Relaxed surfaces of Sr2AuIn5 (Cmcm)

Miller indices refer to the conventional cell with roughly a = 4.8 Å, b = 18.6 Å, c = 10.4 Å. A slab's termination, or an adsorbate's site, needn't be the most stable one. Unless it was free, the lattice is the bulk crystal's, which may come from another functional.

A (150) slab (8 Au, 40 In and 16 Sr atoms), relaxed in r2SCAN with the first 32 atoms held:
64
Lattice="10.2332 0 0 0 15.088 0 0 0 29.7176" pbc="T T F"
In 5.444 3.56 12.774
In 9.905 3.56 12.774
Au 2.558 12.625 12.758
Sr 2.558 9.192 13.297
In 6.191 9.204 13.281
In 9.159 9.204 13.281
In 7.675 12.235 13.264
Sr 0 0.06 13.4
Sr 5.117 0.06 13.4
In 2.558 2.973 13.536
In 1.074 6.004 13.518
In 4.042 6.004 13.518
Sr 7.675 6.017 13.502
Au 7.675 2.584 14.041
In 0.328 11.648 14.026
In 4.789 11.648 14.026
Au 2.558 1.324 15.676
In 5.444 7.348 15.691
In 9.905 7.348 15.691
In 7.675 0.934 16.182
Sr 2.558 12.979 16.215
In 6.191 12.991 16.199
In 9.159 12.991 16.199
Sr 0 3.847 16.318
Sr 5.117 3.847 16.318
In 1.074 9.791 16.436
In 4.042 9.791 16.436
Sr 7.675 9.804 16.42
In 2.558 6.76 16.454
In 0.328 0.347 16.944
In 4.789 0.347 16.944
Au 7.675 6.371 16.959
In 2.558 13.152 8.974
In 5.189 14.742 9.824
In 10.161 14.742 9.824
In 1.01 2.394 10.314
In 4.107 2.394 10.314
In 6.145 5.203 10.286
In 9.205 5.203 10.286
Sr 2.558 5.532 10.338
Au 2.558 8.885 10.309
Sr 7.675 2.082 10.527
Sr 0.194 11.39 10.643
Sr 4.923 11.39 10.643
In 0.068 7.807 11.001
In 5.049 7.807 11.001
Au 7.675 14.024 11.103
In 2.558 14.972 11.36
In 7.675 4.023 18.358
Au 2.558 4.971 18.614
In 5.185 11.189 18.717
In 10.165 11.189 18.717
Sr 5.31 7.606 19.075
Sr 10.04 7.606 19.075
Sr 2.558 1.825 19.19
In 6.126 1.513 19.404
In 9.224 1.513 19.404
Au 7.675 10.111 19.408
Sr 7.675 13.464 19.38
In 1.028 13.793 19.432
In 4.089 13.793 19.432
In 0.072 4.254 19.894
In 5.044 4.254 19.894
In 7.675 5.843 20.744

A (132) slab (8 Au, 40 In and 16 Sr atoms), relaxed in r2SCAN:
64
Lattice="11.6715 0 0 -5.7967 12.7134 0 0 0 26.7286" pbc="T T F"
In 3.193 12.347 7.867
In -0.193 1.229 8.05
In 6.273 8.452 8.188
In -2.785 9.738 8.266
Sr 2.874 3.202 8.54
In 5.012 5.877 8.454
In 0.718 6.293 8.729
Au 6.159 3.378 8.916
Sr 2.781 8.972 8.965
In -3.486 12.514 9.014
Sr 8.689 6.144 9.106
Sr -0.087 12.646 9.117
In 5.616 11.033 9.26
In 8.583 2.177 9.515
Au -0.735 8.5 9.543
In -0.264 3.761 9.75
In 3.113 6.041 10.766
In 2.884 11.977 10.97
In 5.887 7.434 11.116
Au 3.443 1.085 11.238
In 0.601 10.09 11.383
Sr 0.098 0.819 11.677
In 2.171 3.494 11.81
In 9.34 4.109 11.79
Sr -2.988 10.054 11.909
Sr 5.739 3.779 11.954
In 5.203 10.208 12.138
Sr -0.093 6.714 12.164
Au 8.064 6.501 12.477
In 2.945 8.403 12.531
In -0.261 12.682 12.67
In 8.558 1.542 12.887
In 0.098 3.741 13.842
In 3.12 5.315 14.059
In -0.086 9.594 14.198
Au -5.205 11.495 14.252
In -2.344 7.788 14.591
Sr 2.952 11.282 14.564
Sr 2.917 1.504 14.775
Sr 5.848 7.943 14.82
In 10.987 1.173 14.939
In 6.485 1.789 14.919
Sr 8.558 4.464 15.052
In 2.258 7.906 15.346
Au 5.214 4.198 15.49
In -3.028 10.563 15.612
In -0.024 6.02 15.758
In -0.253 11.955 15.963
In 8.92 1.522 16.979
In 0.074 3.106 17.213
Au 3.595 9.496 17.186
In -2.756 6.963 17.469
Sr 2.946 5.351 17.612
Sr 5.842 11.853 17.623
In 6.345 5.482 17.715
Au 2.497 1.905 17.813
Sr 0.079 9.024 17.764
In 2.141 11.704 18
Sr 5.782 2.081 18.188
In -2.152 12.119 18.275
In 5.644 8.258 18.462
In -3.414 9.544 18.54
In 8.849 4.054 18.679
In -0.333 5.649 18.862

A (100) slab (10 Au, 50 In and 20 Sr atoms), relaxed in r2SCAN:
80
Lattice="10.2332 0 0 0 18.4172 0 0 0 24.9615" pbc="T T F"
In 1.039 3.418 7.354
In 4.077 3.418 7.354
In 6.156 14.999 7.354
In 9.194 14.999 7.354
Sr 7.675 4.017 7.517
In 0.312 6.51 7.488
In 4.804 6.51 7.488
In 5.429 11.907 7.488
In 9.921 11.907 7.488
Sr 2.558 14.4 7.517
In 7.675 7.575 7.822
In 2.558 10.842 7.822
Sr 0 0 8.089
Sr 5.117 0 8.089
Au 2.558 8.118 8.133
Au 7.675 10.3 8.133
In 2.558 1.798 9.882
In 7.675 16.62 9.882
In 5.477 2.758 9.992
In 9.873 2.758 9.992
Sr 2.558 5.538 9.988
Sr 7.675 12.88 9.988
In 0.36 15.659 9.992
In 4.756 15.659 9.992
Au 7.675 0.986 10.102
In 6.175 5.729 10.108
In 9.175 5.729 10.108
Sr 0 9.209 10.069
Sr 5.117 9.209 10.069
In 1.059 12.688 10.108
In 4.058 12.688 10.108
Au 2.558 17.432 10.102
Sr 0 0 12.481
Sr 5.117 0 12.481
In 1.059 3.502 12.481
In 4.058 3.502 12.481
Sr 7.675 3.493 12.481
In 0.427 6.569 12.481
In 4.69 6.569 12.481
In 7.675 7.359 12.481
Au 2.558 8.316 12.481
Au 7.675 10.101 12.481
In 2.558 11.059 12.481
In 5.543 11.848 12.481
In 9.807 11.848 12.481
Sr 2.558 14.924 12.481
In 6.175 14.915 12.481
In 9.175 14.915 12.481
Au 7.675 0.986 14.86
In 6.175 5.729 14.853
In 9.175 5.729 14.853
Sr 0 9.209 14.892
Sr 5.117 9.209 14.892
In 1.059 12.688 14.853
In 4.058 12.688 14.853
Au 2.558 17.432 14.86
In 5.477 2.758 14.969
In 9.873 2.758 14.969
Sr 2.558 5.538 14.973
Sr 7.675 12.88 14.973
In 0.36 15.659 14.969
In 4.756 15.659 14.969
In 2.558 1.798 15.08
In 7.675 16.62 15.08
Au 2.558 8.118 16.829
Au 7.675 10.3 16.829
Sr 0 0 16.872
Sr 5.117 0 16.872
In 7.675 7.575 17.139
In 2.558 10.842 17.139
Sr 7.675 4.017 17.445
Sr 2.558 14.4 17.445
In 0.312 6.51 17.474
In 4.804 6.51 17.474
In 5.429 11.907 17.474
In 9.921 11.907 17.474
In 1.039 3.418 17.608
In 4.077 3.418 17.608
In 6.156 14.999 17.608
In 9.194 14.999 17.608

A (021) slab (8 Au, 40 In and 16 Sr atoms), relaxed in r2SCAN:
64
Lattice="9.5615 0 0 2.3904 13.7666 0 0 0 29.0903" pbc="T T F"
Sr 2.388 9.264 8.549
Sr 4.793 0.596 8.627
Sr 9.547 0.588 8.585
In 2.39 2.906 8.789
In 7.171 2.991 8.753
In 4.75 4.472 8.865
In 9.591 4.465 8.861
In 4.758 11.916 9.089
In 9.584 11.918 9.11
Au 9.748 7.075 9.543
Au 4.588 7.08 9.556
In 9.437 9.44 10.826
In 4.9 9.452 10.826
In 7.162 11.654 10.893
In 2.4 11.734 11.024
In 2.359 0.84 11.088
In 7.195 0.865 11.066
Sr 7.177 5.896 11.255
Sr 2.384 5.754 11.365
In 9.531 3.038 11.538
In 4.817 3.062 11.544
In 4.785 0.337 12.742
In 9.55 0.373 12.844
In 2.397 9.351 12.943
In 7.163 9.347 13.032
In 4.771 7.631 13.292
In 9.573 7.671 13.322
Au 4.815 4.845 13.624
Au 9.506 4.878 13.553
Sr 9.547 11.83 13.563
Sr 4.792 11.857 13.587
Sr 7.137 2.37 14.538
Sr 2.425 2.343 14.553
Sr 2.405 6.65 15.527
Sr 7.16 6.623 15.503
Au 2.446 13.601 15.538
Au 7.137 13.634 15.466
In 2.378 10.808 15.768
In 7.18 10.848 15.799
In 4.789 9.132 16.058
In 9.555 9.128 16.147
In 9.573 4.34 16.246
In 4.777 4.375 16.348
In 4.745 1.65 17.547
In 9.592 1.675 17.552
Sr 9.568 12.726 17.725
Sr 4.775 12.583 17.835
In 2.366 3.848 18.024
In 7.202 3.873 18.003
In 9.552 6.746 18.067
In 4.79 6.825 18.197
In 2.514 9.04 18.265
In 7.052 9.027 18.264
Au 2.204 11.404 19.548
Au 7.364 11.399 19.535
In 2.368 6.561 19.98
In 7.194 6.563 20.001
In 4.812 0.241 20.226
In 9.532 0.247 20.23
In 2.391 1.721 20.338
In 7.171 1.807 20.302
Sr 4.768 4.117 20.463
Sr 9.576 4.125 20.505
Sr 9.564 9.215 20.542

A (130) slab (6 Au, 30 In and 12 Sr atoms), relaxed in r2SCAN:
48
Lattice="10.2332 0 0 0 11.6715 0 0 0 26.1452" pbc="T T F"
In 6.187 8.833 7.616
In 9.163 8.833 7.616
Sr 2.558 8.506 7.821
In 7.675 0.195 8.533
Au 2.558 1.042 8.639
In 0.31 11.139 8.747
In 4.806 11.139 8.747
In 5.402 6.464 9.271
In 9.947 6.464 9.271
Sr 0.096 3.041 9.55
Sr 5.021 3.041 9.55
In 2.558 5.77 10.114
Au 7.675 5.349 10.52
In 1.033 8.644 10.837
In 4.083 8.644 10.837
Sr 7.675 8.628 10.943
In 6.163 0.098 11.384
In 9.187 0.098 11.384
Sr 2.558 0.089 11.523
Au 2.558 3.682 11.88
In 7.675 3.163 12.202
In 0.288 2.285 12.854
In 4.829 2.285 12.854
Sr 0 5.875 13.073
Sr 5.117 5.875 13.073
In 5.405 9.464 13.291
In 9.945 9.464 13.291
In 2.558 8.587 13.943
Au 7.675 8.067 14.265
Sr 7.675 11.661 14.622
In 1.047 11.652 14.761
In 4.07 11.652 14.761
Sr 2.558 3.121 15.202
In 6.15 3.105 15.308
In 9.2 3.105 15.308
Au 2.558 6.4 15.625
In 7.675 5.98 16.031
Sr 5.212 8.709 16.595
Sr 10.138 8.709 16.595
In 0.286 5.285 16.874
In 4.831 5.285 16.874
In 5.427 0.611 17.398
In 9.923 0.611 17.398
Au 7.675 10.708 17.506
In 2.558 11.554 17.613
Sr 7.675 3.244 18.324
In 1.07 2.917 18.529
In 4.047 2.917 18.529

A (001) slab (4 Au, 20 In and 8 Sr atoms), relaxed in r2SCAN:
32
Lattice="9.5138 0 0 -2.4024 9.2548 0 0 0 25.6332" pbc="T T F"
In 1.38 2.95 7.62
Sr 4.749 3.624 7.775
Au 8.362 2.335 8.453
In 3.239 0.862 9.005
In 2.254 5.511 9.135
In 5.241 6.3 9.698
In 6.152 1.49 9.876
In 0.668 7.582 10.363
Sr 9.45 0.049 10.493
Sr 8.287 4.584 10.569
In 1.956 2.969 10.706
In 3.619 8.208 11.215
In 4.856 3.769 11.376
Au -0.855 7.198 12.692
Sr 3.484 0.878 12.784
Sr 2.283 5.505 12.85
In 5.97 6.48 12.767
In 7.171 1.852 12.866
Au 0.346 2.571 12.941
In 3.655 8.397 14.257
In 4.82 3.581 14.418
In 0.755 7.596 14.927
Sr 8.249 4.677 15.141
Sr 7.086 9.212 15.064
In 1.869 2.955 15.271
In 4.951 6.118 15.757
In 6.443 1.672 15.935
In 3.455 0.883 16.498
In 2.038 5.489 16.628
Au 7.161 6.962 17.181
Sr 3.548 8.251 17.859
In 0.179 7.577 18.013

A (110) slab (6 Au, 30 In and 12 Sr atoms), relaxed in r2SCAN:
48
Lattice="9.5138 0 0 0 10.2332 0 0 0 29.2822" pbc="T T F"
In 3.286 6.224 8.203
Sr 9.413 5.193 8.365
In 3.595 9.183 8.514
Sr 3.924 2.633 8.574
In 6.116 5.415 9.074
In 6.508 9.833 9.155
In 7.261 2.54 9.677
Au 7.843 7.478 10.034
In 1.826 0.473 10.339
In 1.121 7.746 10.449
Au 0.326 2.805 10.539
In 2.245 4.846 10.689
In 4.884 0.918 11.358
Sr 4.881 7.566 11.437
In 5.062 3.936 11.511
Sr 8.325 10.216 12.261
Sr 8.337 5.154 12.374
In 2.24 9.214 13.045
Sr 2.268 2.559 13.18
In 2.212 6.226 13.264
In 5.157 9.865 13.951
In 5.128 5.408 14.053
In 6.066 2.516 14.177
Au 6.721 7.634 14.423
Au 8.703 2.517 14.859
In 9.358 7.632 15.105
In 0.782 0.291 15.229
In 0.753 4.748 15.331
In 3.698 1.109 16.018
Sr 3.642 7.675 16.102
In 3.671 4.098 16.237
Sr 7.087 0.037 16.908
Sr 7.099 5.099 17.021
Sr 1.029 2.45 17.845
In 0.848 9.053 17.771
In 1.027 6.035 17.924
In 3.665 9.963 18.593
Au 5.584 7.922 18.743
In 4.789 2.63 18.834
In 4.085 5.59 18.943
Au 7.582 2.361 19.248
In 8.163 7.657 19.605
In 8.916 4.717 20.127
In 9.308 0.299 20.209
Sr 1.986 7.75 20.708
In 2.316 4.066 20.768
Sr 6.011 0.076 20.918
In 2.625 1.108 21.079

A (112) slab (6 Au, 30 In and 12 Sr atoms), relaxed in r2SCAN:
48
Lattice="9.5138 0 0 2.4024 13.7975 0 0 0 25.1548" pbc="T T F"
In 2.038 1.613 7.44
In 4.857 0.479 7.936
Sr 4.614 12.001 8.001
In 3.045 9.035 8.105
In 8.268 11.345 8.757
In 3.178 6.225 8.947
In 6.131 9.179 8.981
In 1.3 3.843 9.273
Sr 9.441 7.81 9.404
Sr 8.435 1.078 9.547
Au 8.134 4.497 9.509
Au 10.898 10.831 9.506
In 6.088 6.376 9.723
Sr 4.832 3.299 10.038
In 2.439 0.87 10.385
In 7.746 13.69 10.76
In 3.195 12.3 11.07
In 6.11 11.243 11.212
Sr 3.481 8.909 11.517
In 1.969 5.783 11.662
In 7.061 8.219 12.098
Au 6.918 1.3 12.508
In 2.193 2.998 12.551
Sr 8.313 4.486 12.577
In 4.918 5.973 12.604
Au 9.707 7.672 12.646
Sr 9.514 11.385 12.577
In 9.564 0.753 13.057
In 5.142 3.189 13.493
Sr 3.63 0.063 13.638
In 3.404 11.527 13.943
In 6.319 10.469 14.085
In 1.768 9.079 14.395
In 4.673 8.102 14.77
Sr 2.279 5.672 15.117
In 1.024 2.596 15.431
Au 8.491 4.474 15.646
Sr 8.19 7.893 15.607
Au 8.129 11.939 15.649
Sr 7.184 1.162 15.751
In 5.812 5.129 15.881
In 3.933 2.747 16.208
In 3.383 13.591 16.174
In 10.76 11.424 16.398
In 6.469 13.734 17.049
In 2.255 8.492 17.219
Sr 4.9 10.769 17.154
In 5.074 7.358 17.715

A (111) slab (6 Au, 30 In and 12 Sr atoms), relaxed in r2SCAN with the first 19 atoms held:
48
Lattice="9.5138 0 0 1.2012 11.2309 0 0 0 28.53" pbc="T T F"
Sr 2.239 0.057 11.916
Sr 8.313 2.756 12.157
Sr 4.873 5.455 12.397
In 7.296 10.875 12.829
In 1.947 8.397 12.895
In 2.219 3.369 13.409
Au 9.912 10.595 13.447
In 5.164 2.373 13.797
In 4.892 8.762 13.899
Sr 8.313 7.418 14.265
In 2.219 6.073 14.631
In 0.746 1.231 14.733
In 3.691 0.236 15.121
Au 6.713 4.24 15.083
In 5.164 6.438 15.635
In 9.329 3.96 15.701
Sr 2.239 9.381 16.133
Sr 7.111 0.849 16.373
Sr 3.671 3.548 16.614
Sr 3.842 2.217 7.826
Sr 9.344 4.38 8.496
In 3.222 10.595 8.598
In 7.157 1.527 8.749
In 3.201 5.439 8.804
In 6.083 4.412 9.359
Au 0.256 1.298 9.55
In 6.201 10.694 9.456
In 3.38 8.05 10.196
Sr 9.53 9.593 10.245
In 2.124 3.156 10.547
Au 7.845 5.964 10.925
In 4.969 2.107 10.961
In 6.327 8.312 11.166
In 1.068 5.938 11.4
In 6.065 8.973 17.085
In 0.836 6.507 17.333
Au 8.798 8.808 17.39
In 1.01 1.445 17.549
In 3.961 0.406 18.133
Sr 7.113 5.333 18.282
In 3.758 6.817 18.309
Au 5.657 2.467 18.923
In 0.912 4.129 18.986
In 10.194 10.557 19.084
In 3.584 9.496 19.505
In 8.237 2.168 19.724
In 3.853 4.332 19.955
Sr 2.03 1.438 20.69
